Relaxed point defects in W3MoSe8 (P-6m2)

Each is one defect in a periodic cell, named by the atoms that it adds and removes. Nearby atoms may have rearranged, and its site needn't be the most stable one. Unless it was free, the lattice is the bulk crystal's, which may come from another functional.

Ta in place of one W atom (Mo19Se152TaW56, charge -1), relaxed in r2SCAN+rVV10:
228
Lattice="11.5542 8.5767 0 -1.6506 14.2946 0 4.9518 -2.8589 26.271" pbc="T T T"
W -0.001 0.001 0.002
W 1.65 2.86 0.002
W 0 5.719 0
W 3.3 5.719 0
W 6.602 5.719 0
W 1.65 8.578 0
W 4.951 8.578 0
W 8.252 8.578 0
W -0.001 11.437 0
W 3.301 11.437 0
W 6.602 11.436 0
W 9.903 11.437 0.001
W 1.65 14.295 0
W 4.951 14.295 -0.001
W 8.253 14.296 0
W 3.3 17.154 0
W 6.602 17.155 0
W 9.903 17.155 0
W 8.252 20.014 0
Se 1.648 4.764 1.667
Se 4.95 4.764 1.666
Se -0.002 7.623 1.666
Se 3.299 7.623 1.666
Se 6.6 7.623 1.666
Se 9.901 7.623 1.667
Se 1.648 10.482 1.666
Se 4.95 10.482 1.666
Se 8.251 10.481 1.667
Se 11.552 10.482 1.669
Se -0.002 13.341 1.667
Se 3.299 13.341 1.666
Se 6.601 13.341 1.666
Se 9.902 13.341 1.667
Se 1.649 16.199 1.667
Se 4.95 16.2 1.666
Se 8.251 16.2 1.666
Se 6.6 19.059 1.666
Se 9.901 19.059 1.666
Se 1.685 2.895 4.898
Se 4.964 2.881 4.913
Se 3.312 5.744 4.913
Se 6.61 5.739 4.914
Se 1.656 8.59 4.914
Se 4.958 8.599 4.914
Se 8.259 8.597 4.918
Se 11.559 8.562 4.897
Se 0.005 11.444 4.913
Se 3.299 11.455 4.914
Se 6.597 11.458 4.913
Se 9.878 11.472 4.897
Se 1.652 14.314 4.917
Se 4.951 14.316 4.914
Se 8.25 14.319 4.912
Se 11.559 14.31 4.918
Se 6.606 17.172 4.912
Se 9.908 17.167 4.913
Se 8.256 20.022 4.913
W 3.321 1.925 6.578
W 1.664 4.794 6.578
W 4.96 4.785 6.578
W 8.256 4.778 6.577
W 3.31 7.644 6.578
W 6.605 7.642 6.577
W 9.901 7.625 6.578
W 1.652 10.492 6.577
W 4.948 10.505 6.577
W 8.238 10.503 6.577
Ta 11.555 10.499 6.578
W 0.008 13.34 6.578
W 3.301 13.358 6.577
W 6.598 13.362 6.577
W 9.895 13.372 6.578
W 4.957 16.221 6.577
W 8.251 16.22 6.577
W 11.557 16.215 6.578
W 9.905 19.068 6.578
Se 4.964 2.881 8.242
Se 3.313 5.744 8.242
Se 6.61 5.739 8.241
Se 9.906 5.728 8.242
Se 1.656 8.591 8.241
Se 4.959 8.6 8.241
Se 8.259 8.597 8.237
Se 3.3 11.455 8.241
Se 6.597 11.459 8.242
Se 1.652 14.314 8.238
Se 4.951 14.316 8.24
Se 8.25 14.319 8.242
Se 11.559 14.31 8.238
Se 6.606 17.172 8.243
Se 9.908 17.167 8.242
Se 11.559 20.02 8.242
Se 1.685 2.895 8.258
Se 11.559 8.562 8.259
Se 9.877 11.472 8.259
Se 3.3 1.906 11.472
Se 1.649 4.765 11.472
Se 4.95 4.765 11.473
Se 8.252 4.765 11.473
Se 3.299 7.623 11.473
Se 6.601 7.624 11.472
Se 9.902 7.624 11.472
Se 13.204 7.624 11.472
Se 1.649 10.483 11.473
Se 4.95 10.482 11.473
Se 8.251 10.482 11.472
Se 11.553 10.483 11.47
Se 3.3 13.341 11.473
Se 6.601 13.341 11.473
Se 9.902 13.342 11.472
Se 4.95 16.2 11.474
Se 8.252 16.201 11.473
Se 11.552 16.2 11.472
Se 9.902 19.06 11.472
Mo 3.301 0.001 13.137
Mo 4.951 2.86 13.137
Mo 8.253 2.86 13.137
Mo 3.301 5.719 13.136
Mo 6.602 5.719 13.137
Mo 9.903 5.719 13.136
Mo 1.65 8.578 13.136
Mo 4.951 8.577 13.137
Mo 8.252 8.577 13.137
Mo 11.554 8.578 13.135
Mo 3.301 11.436 13.137
Mo 6.602 11.436 13.136
Mo 9.903 11.437 13.135
Mo 13.205 11.437 13.135
Mo 4.952 14.295 13.137
Mo 8.253 14.295 13.136
Mo 11.554 14.296 13.137
Mo 9.903 17.155 13.137
Mo 11.554 20.014 13.136
Se 3.299 1.906 14.797
Se 6.601 1.906 14.798
Se 4.95 4.765 14.797
Se 8.252 4.765 14.797
Se 3.299 7.623 14.797
Se 6.601 7.623 14.798
Se 9.903 7.624 14.797
Se 13.203 7.623 14.797
Se 1.649 10.482 14.797
Se 4.95 10.482 14.798
Se 8.252 10.482 14.797
Se 11.553 10.482 14.796
Se 3.3 13.341 14.798
Se 6.601 13.341 14.797
Se 9.902 13.341 14.797
Se 13.203 13.341 14.797
Se 8.252 16.2 14.797
Se 11.552 16.2 14.798
Se 9.902 19.059 14.797
Se 3.303 0.001 18.034
Se 4.954 2.86 18.034
Se 8.255 2.86 18.034
Se 3.303 5.719 18.034
Se 6.605 5.719 18.034
Se 9.906 5.72 18.034
Se 13.207 5.719 18.034
Se 4.954 8.578 18.034
Se 8.255 8.578 18.034
Se 11.556 8.578 18.034
Se 3.303 11.437 18.034
Se 6.604 11.437 18.034
Se 9.905 11.437 18.034
Se 13.207 11.437 18.034
Se 4.954 14.296 18.034
Se 8.255 14.296 18.034
Se 11.556 14.296 18.034
Se 9.906 17.155 18.034
Se 13.207 17.155 18.034
W 4.952 -0.953 19.699
W 3.302 1.905 19.699
W 6.603 1.906 19.699
W 4.952 4.764 19.698
W 8.254 4.764 19.699
W 11.555 4.764 19.699
W 3.302 7.623 19.699
W 6.603 7.623 19.699
W 9.904 7.623 19.699
W 13.205 7.623 19.699
W 4.952 10.482 19.699
W 8.253 10.482 19.699
W 11.554 10.482 19.699
W 6.603 13.341 19.699
W 9.904 13.341 19.699
W 13.205 13.341 19.699
W 8.253 16.2 19.699
W 11.554 16.2 19.699
W 13.205 19.059 19.699
Se 6.604 0.002 21.364
Se 4.954 2.86 21.364
Se 8.255 2.86 21.364
Se 3.303 5.719 21.364
Se 6.604 5.719 21.364
Se 9.906 5.719 21.364
Se 13.207 5.719 21.364
Se 4.954 8.578 21.364
Se 8.255 8.578 21.364
Se 11.556 8.578 21.364
Se 14.857 8.578 21.364
Se 3.303 11.437 21.364
Se 6.604 11.437 21.364
Se 9.905 11.437 21.364
Se 13.207 11.437 21.364
Se 8.255 14.296 21.364
Se 11.556 14.296 21.364
Se 9.906 17.155 21.364
Se 13.207 17.154 21.364
Se 4.95 -0.954 24.608
Se 6.6 1.904 24.607
Se 9.901 1.905 24.607
Se 4.95 4.764 24.607
Se 8.251 4.764 24.607
Se 11.552 4.764 24.607
Se 6.6 7.623 24.607
Se 9.901 7.623 24.607
Se 13.203 7.623 24.607
Se 4.949 10.482 24.607
Se 8.251 10.482 24.607
Se 11.552 10.482 24.607
Se 14.853 10.481 24.607
Se 6.6 13.341 24.607
Se 9.901 13.341 24.607
Se 13.203 13.341 24.607
Se 11.552 16.2 24.607
Se 14.853 16.2 24.607
Se 13.203 19.059 24.608

Ta in place of one W atom (Mo19Se152TaW56, atomic moments summing to 0.9 μB), relaxed in r2SCAN+rVV10:
228
Lattice="11.5542 8.5767 0 -1.6506 14.2946 0 4.9518 -2.8589 26.271" pbc="T T T"
W 0 0.001 0.003
W 1.65 2.859 0.003
W 0 5.718 0.002
W 3.301 5.718 0.002
W 6.602 5.718 0.002
W 1.651 8.577 0.002
W 4.951 8.578 0.002
W 8.253 8.577 0.002
W 0 11.437 0.002
W 3.301 11.436 0.002
W 6.603 11.436 0.002
W 9.904 11.436 0.003
W 1.651 14.295 0.002
W 4.952 14.295 0.002
W 8.253 14.295 0.001
W 3.301 17.154 0.002
W 6.602 17.154 0.002
W 9.904 17.154 0.001
W 8.253 20.013 0.002
Se 1.649 4.764 1.666
Se 4.95 4.763 1.666
Se -0.001 7.622 1.665
Se 3.299 7.623 1.665
Se 6.601 7.623 1.666
Se 9.902 7.623 1.666
Se 1.649 10.482 1.665
Se 4.951 10.482 1.665
Se 8.252 10.482 1.666
Se 11.553 10.482 1.667
Se -0.002 13.341 1.666
Se 3.3 13.341 1.665
Se 6.601 13.341 1.665
Se 9.902 13.341 1.665
Se 1.649 16.199 1.666
Se 4.95 16.199 1.665
Se 8.252 16.199 1.665
Se 6.601 19.058 1.665
Se 9.902 19.058 1.665
Se 1.698 2.883 4.894
Se 4.977 2.868 4.907
Se 3.327 5.731 4.908
Se 6.622 5.726 4.907
Se 11.569 8.544 4.894
Se 1.666 8.575 4.906
Se 4.97 8.586 4.907
Se 8.272 8.584 4.912
Se 0.015 11.424 4.906
Se 3.307 11.44 4.907
Se 6.601 11.446 4.907
Se 9.886 11.459 4.894
Se 1.66 14.299 4.911
Se 4.959 14.301 4.907
Se 8.256 14.307 4.906
Se 11.568 14.295 4.911
Se 9.918 17.149 4.906
Se 6.617 17.157 4.904
Se 8.267 20.002 4.907
W 3.334 1.912 6.569
W 1.678 4.784 6.569
W 4.974 4.772 6.569
W 8.265 4.761 6.569
W 3.321 7.633 6.569
W 6.621 7.631 6.569
W 9.913 7.604 6.569
W 1.663 10.475 6.569
W 4.954 10.489 6.569
W 8.243 10.495 6.569
Ta 11.569 10.487 6.569
W 0.016 13.321 6.569
W 3.308 13.345 6.569
W 6.606 13.35 6.569
W 9.9 13.359 6.569
W 4.97 16.205 6.569
W 8.262 16.207 6.569
W 11.568 16.198 6.57
W 9.917 19.05 6.569
Se 1.698 2.883 8.246
Se 4.977 2.868 8.232
Se 3.327 5.731 8.232
Se 6.622 5.727 8.232
Se 9.917 5.707 8.232
Se 11.569 8.544 8.245
Se 1.666 8.575 8.233
Se 4.97 8.586 8.232
Se 8.272 8.584 8.226
Se 3.307 11.44 8.233
Se 6.601 11.446 8.232
Se 9.885 11.459 8.245
Se 1.66 14.299 8.228
Se 4.959 14.301 8.232
Se 8.256 14.307 8.233
Se 11.568 14.295 8.228
Se 9.918 17.15 8.234
Se 6.617 17.157 8.236
Se 11.57 20.001 8.233
Se 3.3 1.905 11.472
Se 1.649 4.765 11.472
Se 4.951 4.764 11.472
Se 8.252 4.764 11.472
Se 3.3 7.623 11.472
Se 6.602 7.623 11.472
Se 9.903 7.623 11.471
Se 13.204 7.623 11.472
Se 1.65 10.482 11.472
Se 4.951 10.482 11.472
Se 8.252 10.482 11.471
Se 11.553 10.482 11.47
Se 3.3 13.341 11.472
Se 6.602 13.341 11.472
Se 9.903 13.341 11.472
Se 4.951 16.199 11.473
Se 8.252 16.2 11.472
Se 11.553 16.2 11.472
Se 9.903 19.059 11.472
Mo 3.301 0.001 13.133
Mo 4.952 2.859 13.133
Mo 8.253 2.86 13.134
Mo 3.301 5.718 13.133
Mo 6.602 5.719 13.133
Mo 9.904 5.719 13.133
Mo 1.65 8.577 13.134
Mo 4.952 8.577 13.133
Mo 8.253 8.577 13.133
Mo 11.554 8.578 13.132
Mo 3.301 11.436 13.134
Mo 6.603 11.436 13.133
Mo 9.904 11.436 13.132
Mo 13.205 11.436 13.132
Mo 4.952 14.295 13.134
Mo 8.253 14.295 13.133
Mo 11.554 14.295 13.133
Mo 9.904 17.154 13.134
Mo 11.554 20.013 13.133
Se 3.3 1.906 14.795
Se 6.601 1.905 14.795
Se 4.95 4.764 14.795
Se 8.252 4.764 14.795
Se 3.3 7.623 14.795
Se 6.601 7.623 14.795
Se 9.903 7.623 14.795
Se 13.204 7.623 14.795
Se 1.649 10.482 14.795
Se 4.951 10.481 14.795
Se 8.252 10.482 14.795
Se 11.553 10.482 14.794
Se 3.3 13.34 14.795
Se 6.601 13.34 14.795
Se 9.902 13.34 14.795
Se 13.204 13.341 14.795
Se 8.252 16.2 14.795
Se 11.553 16.2 14.795
Se 9.903 19.059 14.795
Se 3.303 0.001 18.034
Se 4.954 2.86 18.034
Se 8.255 2.86 18.033
Se 3.303 5.719 18.034
Se 6.605 5.719 18.034
Se 9.906 5.72 18.034
Se 13.207 5.719 18.034
Se 4.954 8.578 18.034
Se 8.255 8.578 18.034
Se 11.556 8.578 18.034
Se 3.303 11.437 18.034
Se 6.604 11.437 18.034
Se 9.905 11.437 18.034
Se 13.207 11.437 18.034
Se 4.954 14.296 18.034
Se 8.255 14.296 18.033
Se 11.556 14.296 18.034
Se 9.906 17.155 18.034
Se 13.207 17.155 18.034
W 4.952 -0.953 19.698
W 3.302 1.905 19.698
W 6.603 1.906 19.698
W 4.952 4.764 19.698
W 8.254 4.764 19.698
W 11.555 4.764 19.698
W 3.302 7.623 19.698
W 6.603 7.623 19.698
W 9.904 7.623 19.698
W 13.205 7.623 19.698
W 4.952 10.482 19.698
W 8.253 10.482 19.698
W 11.554 10.482 19.698
W 6.603 13.341 19.698
W 9.904 13.341 19.698
W 13.205 13.341 19.698
W 8.253 16.2 19.698
W 11.554 16.2 19.698
W 13.205 19.059 19.698
Se 6.604 0.002 21.362
Se 4.954 2.86 21.362
Se 8.255 2.86 21.362
Se 3.303 5.719 21.362
Se 6.604 5.719 21.362
Se 9.906 5.719 21.362
Se 13.207 5.719 21.363
Se 4.954 8.578 21.362
Se 8.255 8.578 21.363
Se 11.556 8.578 21.363
Se 14.857 8.578 21.363
Se 3.303 11.437 21.363
Se 6.604 11.437 21.363
Se 9.906 11.437 21.363
Se 13.207 11.437 21.362
Se 8.255 14.296 21.362
Se 11.556 14.296 21.362
Se 9.906 17.155 21.362
Se 13.207 17.154 21.362
Se 4.95 -0.954 24.609
Se 6.601 1.904 24.608
Se 9.901 1.905 24.608
Se 4.95 4.764 24.608
Se 8.251 4.764 24.608
Se 11.552 4.764 24.608
Se 6.601 7.623 24.608
Se 9.902 7.623 24.608
Se 13.204 7.622 24.608
Se 4.95 10.482 24.608
Se 8.251 10.481 24.608
Se 11.553 10.481 24.608
Se 14.854 10.481 24.608
Se 6.6 13.34 24.608
Se 9.901 13.34 24.608
Se 13.203 13.341 24.608
Se 11.552 16.199 24.608
Se 14.853 16.199 24.608
Se 13.203 19.058 24.609

Sb in place of one Se atom (Mo19SbSe151W57, charge -1), relaxed in r2SCAN+rVV10:
228
Lattice="11.5542 8.5767 0 -1.6506 14.2946 0 4.9518 -2.8589 26.271" pbc="T T T"
W -0.001 0.001 0
W 1.65 2.859 0
W 0 5.718 0
W 3.301 5.718 0
W 6.602 5.718 0
W 1.65 8.577 0
W 4.951 8.578 0
W 8.252 8.577 0
W -0.001 11.436 0
W 3.3 11.436 0
W 6.602 11.436 0
W 9.903 11.436 0
W 1.65 14.295 0
W 4.951 14.295 0
W 8.252 14.295 0
W 3.3 17.154 0
W 6.602 17.154 0
W 9.903 17.154 0
W 8.252 20.013 0
Se 1.649 4.763 1.665
Se 4.95 4.763 1.665
Se -0.002 7.622 1.665
Se 3.299 7.622 1.665
Se 6.6 7.623 1.665
Se 9.901 7.622 1.665
Se 1.648 10.481 1.665
Se 4.95 10.482 1.665
Se 8.251 10.481 1.665
Se 11.552 10.481 1.665
Se -0.002 13.34 1.665
Se 3.299 13.34 1.665
Se 6.6 13.34 1.665
Se 9.901 13.34 1.665
Se 1.648 16.199 1.665
Se 4.95 16.199 1.665
Se 8.251 16.199 1.665
Se 6.6 19.058 1.665
Se 9.901 19.058 1.665
Se 1.652 2.861 4.905
Se 4.956 2.861 4.905
Se 3.305 5.721 4.905
Se 6.605 5.72 4.907
Se 1.653 8.579 4.907
Se 4.954 8.579 4.907
Se 8.254 8.578 4.904
Se 11.557 8.58 4.904
Se 0.003 11.435 4.905
Se 3.303 11.437 4.907
Se 6.603 11.439 4.906
Se 9.907 11.437 4.905
Se 1.655 14.296 4.904
Se 4.954 14.297 4.907
Se 8.254 14.298 4.906
Se 11.556 14.299 4.904
Se 6.605 17.156 4.908
Se 9.905 17.156 4.908
Se 8.255 20.013 4.906
W 3.304 1.905 6.565
W 1.652 4.768 6.566
W 4.952 4.765 6.57
W 8.253 4.765 6.572
W 3.302 7.624 6.571
W 6.602 7.623 6.57
W 9.902 7.623 6.565
W 1.651 10.482 6.572
W 4.952 10.483 6.571
W 8.251 10.482 6.565
W 11.555 10.483 6.572
W 0.003 13.34 6.565
W 3.303 13.341 6.57
W 6.603 13.342 6.571
W 9.904 13.344 6.566
W 4.953 16.201 6.571
W 8.253 16.201 6.572
W 11.555 16.202 6.571
W 9.904 19.06 6.571
Se 1.658 2.864 8.23
Se 4.954 2.86 8.236
Se 3.303 5.72 8.236
Se 6.604 5.72 8.238
Se 9.905 5.721 8.237
Se 1.653 8.579 8.238
Se 4.954 8.579 8.238
Se 8.255 8.579 8.235
Se 11.557 8.572 8.23
Se 3.303 11.438 8.238
Se 6.605 11.437 8.236
Se 9.901 11.441 8.23
Se 1.653 14.296 8.235
Se 4.954 14.296 8.238
Se 8.256 14.296 8.237
Se 11.556 14.297 8.236
Se 6.605 17.156 8.238
Se 9.906 17.156 8.238
Se 11.557 20.015 8.237
Sb 11.555 10.48 11.223
Se 3.306 1.901 11.489
Se 1.65 4.766 11.489
Se 4.947 4.758 11.49
Se 8.253 4.764 11.487
Se 3.299 7.622 11.485
Se 6.598 7.618 11.485
Se 9.904 7.624 11.489
Se 13.211 7.624 11.489
Se 1.654 10.486 11.485
Se 4.958 10.478 11.485
Se 8.257 10.479 11.488
Se 3.312 13.337 11.486
Se 6.615 13.337 11.491
Se 9.909 13.343 11.489
Se 4.957 16.195 11.487
Se 8.259 16.202 11.487
Se 11.556 16.209 11.486
Se 9.906 19.068 11.491
Mo 3.318 -0.008 13.147
Mo 8.258 2.859 13.147
Mo 6.6 5.714 13.146
Mo 1.656 8.584 13.147
Mo 4.95 8.574 13.146
Mo 8.245 8.57 13.146
Mo 3.31 11.432 13.147
Mo 4.964 14.29 13.148
Mo 11.558 14.311 13.147
Mo 9.908 17.163 13.149
Mo 4.963 2.854 13.152
Mo 3.304 5.723 13.152
Mo 9.9 5.716 13.153
Mo 11.558 8.55 13.16
Mo 6.603 11.431 13.153
Mo 9.884 11.449 13.161
Mo 13.236 11.45 13.16
Mo 8.259 14.303 13.153
Mo 11.565 20.012 13.153
Se 3.315 1.894 14.815
Se 6.611 1.9 14.809
Se 4.95 4.76 14.808
Se 8.249 4.762 14.808
Se 3.301 7.625 14.809
Se 6.598 7.618 14.807
Se 9.892 7.62 14.814
Se 13.223 7.62 14.816
Se 1.659 10.483 14.811
Se 4.954 10.476 14.809
Se 8.247 10.47 14.814
Se 11.559 10.483 14.774
Se 3.313 13.336 14.809
Se 6.611 13.337 14.809
Se 9.911 13.355 14.815
Se 13.203 13.354 14.814
Se 8.257 16.207 14.809
Se 11.557 16.209 14.809
Se 9.906 19.064 14.809
Se 3.303 0.002 18.034
Se 4.954 2.861 18.034
Se 8.255 2.86 18.035
Se 3.303 5.719 18.034
Se 6.605 5.719 18.035
Se 9.906 5.719 18.034
Se 13.207 5.719 18.034
Se 4.954 8.578 18.035
Se 8.255 8.578 18.034
Se 11.557 8.579 18.032
Se 3.303 11.437 18.035
Se 6.604 11.437 18.035
Se 9.906 11.436 18.032
Se 13.206 11.437 18.032
Se 4.954 14.296 18.035
Se 8.255 14.295 18.034
Se 11.556 14.295 18.034
Se 9.906 17.154 18.035
Se 13.207 17.154 18.035
W 4.952 -0.953 19.701
W 3.301 1.906 19.699
W 6.603 1.906 19.7
W 4.952 4.765 19.7
W 8.254 4.764 19.7
W 11.555 4.764 19.701
W 3.302 7.623 19.701
W 6.603 7.623 19.701
W 9.905 7.623 19.7
W 13.205 7.623 19.7
W 4.952 10.482 19.701
W 8.253 10.482 19.7
W 11.555 10.482 19.699
W 6.603 13.341 19.701
W 9.904 13.34 19.7
W 13.205 13.341 19.699
W 8.253 16.2 19.7
W 11.555 16.199 19.7
W 13.205 19.058 19.701
Se 6.604 0.002 21.364
Se 4.954 2.86 21.364
Se 8.255 2.86 21.364
Se 3.303 5.719 21.364
Se 6.605 5.719 21.364
Se 9.906 5.719 21.364
Se 13.207 5.719 21.364
Se 4.954 8.578 21.364
Se 8.256 8.578 21.364
Se 11.557 8.578 21.364
Se 14.857 8.579 21.364
Se 3.303 11.437 21.364
Se 6.604 11.437 21.364
Se 9.906 11.437 21.364
Se 13.207 11.437 21.363
Se 8.255 14.296 21.364
Se 11.556 14.295 21.364
Se 9.906 17.155 21.364
Se 13.207 17.154 21.364
Se 4.95 -0.954 24.606
Se 6.6 1.905 24.606
Se 9.901 1.905 24.606
Se 4.95 4.763 24.606
Se 8.251 4.764 24.606
Se 11.552 4.764 24.606
Se 6.6 7.622 24.606
Se 9.901 7.622 24.606
Se 13.203 7.622 24.606
Se 4.95 10.481 24.606
Se 8.251 10.481 24.606
Se 11.552 10.481 24.606
Se 14.853 10.481 24.606
Se 6.6 13.34 24.606
Se 9.901 13.34 24.606
Se 13.203 13.34 24.606
Se 11.552 16.199 24.606
Se 14.853 16.199 24.606
Se 13.203 19.058 24.606

Sb in place of one Se atom (Mo19SbSe151W57, atomic moments summing to 0.9 μB), relaxed in r2SCAN+rVV10:
228
Lattice="11.5542 8.5767 0 -1.6506 14.2946 0 4.9518 -2.8589 26.271" pbc="T T T"
W -0.001 0.001 0.001
W 1.65 2.859 0.001
W 0 5.718 0.001
W 3.301 5.718 0.001
W 6.602 5.718 0.001
W 1.65 8.577 0.001
W 4.951 8.578 0.001
W 8.252 8.577 0.001
W -0.001 11.436 0.001
W 3.301 11.436 0.001
W 6.602 11.436 0.001
W 9.903 11.436 0.001
W 1.65 14.295 0.001
W 4.951 14.295 0.001
W 8.252 14.295 0.001
W 3.3 17.154 0.001
W 6.602 17.154 0.001
W 9.903 17.154 0.001
W 8.252 20.013 0.001
Se 1.649 4.763 1.665
Se 4.95 4.763 1.665
Se -0.002 7.622 1.665
Se 3.299 7.622 1.666
Se 6.6 7.623 1.666
Se 9.901 7.622 1.665
Se 1.648 10.481 1.666
Se 4.95 10.482 1.665
Se 8.251 10.481 1.665
Se 11.552 10.481 1.665
Se -0.002 13.34 1.665
Se 3.299 13.34 1.665
Se 6.6 13.34 1.665
Se 9.901 13.34 1.665
Se 1.648 16.199 1.665
Se 4.95 16.199 1.665
Se 8.251 16.199 1.665
Se 6.6 19.058 1.666
Se 9.901 19.058 1.665
Se 1.652 2.861 4.916
Se 4.955 2.861 4.916
Se 3.305 5.72 4.917
Se 6.604 5.719 4.918
Se 1.653 8.578 4.917
Se 4.954 8.578 4.917
Se 8.254 8.578 4.915
Se 11.556 8.579 4.915
Se 0.002 11.435 4.916
Se 3.303 11.436 4.917
Se 6.603 11.438 4.916
Se 9.906 11.437 4.915
Se 1.654 14.295 4.915
Se 4.954 14.296 4.917
Se 8.254 14.297 4.916
Se 11.556 14.298 4.915
Se 6.605 17.155 4.917
Se 9.905 17.155 4.917
Se 8.255 20.013 4.916
W 3.304 1.905 6.578
W 1.651 4.767 6.579
W 4.953 4.765 6.582
W 8.253 4.764 6.582
W 3.302 7.624 6.582
W 6.602 7.623 6.582
W 9.903 7.622 6.578
W 1.651 10.482 6.582
W 4.952 10.483 6.582
W 8.252 10.482 6.578
W 11.555 10.482 6.583
W 0.002 13.34 6.577
W 3.303 13.341 6.581
W 6.603 13.341 6.582
W 9.904 13.344 6.578
W 4.953 16.2 6.582
W 8.253 16.201 6.582
W 11.555 16.202 6.581
W 9.904 19.059 6.582
Se 1.656 2.862 8.238
Se 4.954 2.86 8.244
Se 3.303 5.72 8.245
Se 6.605 5.719 8.246
Se 9.905 5.719 8.245
Se 1.652 8.578 8.246
Se 4.954 8.578 8.246
Se 8.255 8.578 8.243
Se 11.557 8.574 8.238
Se 3.303 11.437 8.246
Se 6.604 11.437 8.245
Se 9.902 11.439 8.239
Se 1.653 14.295 8.243
Se 4.954 14.295 8.246
Se 8.255 14.296 8.245
Se 11.556 14.297 8.243
Se 6.605 17.155 8.246
Se 9.905 17.155 8.246
Se 11.556 20.013 8.245
Sb 11.564 10.484 11.22
Se 3.32 1.904 11.484
Se 1.66 4.775 11.484
Se 4.956 4.762 11.488
Se 8.262 4.767 11.485
Se 3.308 7.627 11.483
Se 6.606 7.621 11.483
Se 9.911 7.625 11.485
Se 13.224 7.626 11.485
Se 1.664 10.489 11.482
Se 4.966 10.482 11.483
Se 8.262 10.483 11.484
Se 3.324 13.339 11.483
Se 6.624 13.341 11.488
Se 9.918 13.352 11.485
Se 4.968 16.198 11.486
Se 8.268 16.207 11.485
Se 11.565 16.216 11.483
Se 9.916 19.071 11.488
Mo 3.33 -0.004 13.141
Mo 4.973 2.856 13.148
Mo 3.312 5.727 13.148
Mo 6.608 5.716 13.142
Mo 9.909 5.72 13.148
Mo 1.664 8.587 13.143
Mo 4.959 8.579 13.142
Mo 8.253 8.574 13.139
Mo 11.568 8.553 13.149
Mo 3.318 11.435 13.143
Mo 6.612 11.435 13.148
Mo 9.893 11.454 13.149
Mo 13.245 11.453 13.149
Mo 4.973 14.293 13.144
Mo 8.269 14.307 13.149
Mo 11.568 14.317 13.141
Mo 6.616 17.157 13.143
Mo 9.916 17.167 13.145
Mo 11.574 20.016 13.149
Se 3.323 1.897 14.807
Se 6.621 1.903 14.804
Se 4.959 4.764 14.803
Se 8.259 4.766 14.804
Se 3.31 7.63 14.804
Se 6.608 7.622 14.801
Se 9.902 7.624 14.805
Se 13.232 7.625 14.808
Se 1.667 10.487 14.806
Se 4.964 10.481 14.804
Se 8.258 10.475 14.806
Se 11.567 10.486 14.762
Se 3.322 13.339 14.803
Se 6.621 13.341 14.804
Se 9.922 13.358 14.807
Se 13.211 13.356 14.806
Se 8.267 16.21 14.805
Se 11.566 16.214 14.804
Se 9.915 19.069 14.804
Se 3.304 0.002 18.033
Se 4.954 2.86 18.034
Se 8.255 2.86 18.034
Se 3.303 5.719 18.034
Se 6.605 5.719 18.034
Se 9.907 5.719 18.034
Se 13.207 5.719 18.034
Se 4.954 8.578 18.034
Se 8.256 8.578 18.034
Se 11.557 8.578 18.032
Se 3.303 11.437 18.035
Se 6.605 11.437 18.034
Se 9.906 11.436 18.032
Se 13.206 11.437 18.032
Se 4.954 14.296 18.034
Se 8.255 14.295 18.034
Se 11.556 14.295 18.033
Se 9.906 17.154 18.034
Se 13.207 17.154 18.034
W 4.952 -0.953 19.698
W 3.302 1.906 19.697
W 6.603 1.906 19.698
W 4.953 4.765 19.697
W 8.254 4.765 19.698
W 11.555 4.764 19.698
W 3.302 7.623 19.698
W 6.604 7.624 19.698
W 9.905 7.624 19.697
W 13.205 7.623 19.697
W 4.952 10.482 19.698
W 8.254 10.483 19.697
W 11.555 10.482 19.697
W 6.603 13.341 19.698
W 9.904 13.34 19.697
W 13.205 13.341 19.697
W 8.254 16.2 19.698
W 11.555 16.199 19.698
W 13.205 19.059 19.698
Se 6.604 0.002 21.362
Se 4.954 2.861 21.361
Se 8.255 2.86 21.362
Se 3.303 5.719 21.361
Se 6.605 5.719 21.361
Se 9.906 5.719 21.362
Se 13.207 5.719 21.362
Se 4.954 8.578 21.362
Se 8.256 8.578 21.362
Se 11.557 8.578 21.361
Se 14.857 8.579 21.362
Se 3.303 11.437 21.362
Se 6.605 11.437 21.362
Se 9.906 11.437 21.361
Se 13.207 11.437 21.361
Se 8.255 14.296 21.362
Se 11.556 14.295 21.362
Se 9.906 17.155 21.362
Se 13.207 17.154 21.362
Se 4.95 -0.954 24.607
Se 6.6 1.905 24.608
Se 9.901 1.905 24.608
Se 4.95 4.763 24.608
Se 8.251 4.764 24.608
Se 11.552 4.764 24.608
Se 6.6 7.622 24.608
Se 9.901 7.622 24.608
Se 13.203 7.622 24.607
Se 4.95 10.481 24.608
Se 8.251 10.481 24.607
Se 11.552 10.481 24.607
Se 14.853 10.481 24.607
Se 6.6 13.34 24.607
Se 9.901 13.34 24.607
Se 13.203 13.34 24.608
Se 11.552 16.199 24.608
Se 14.853 16.199 24.608
Se 13.203 19.058 24.608
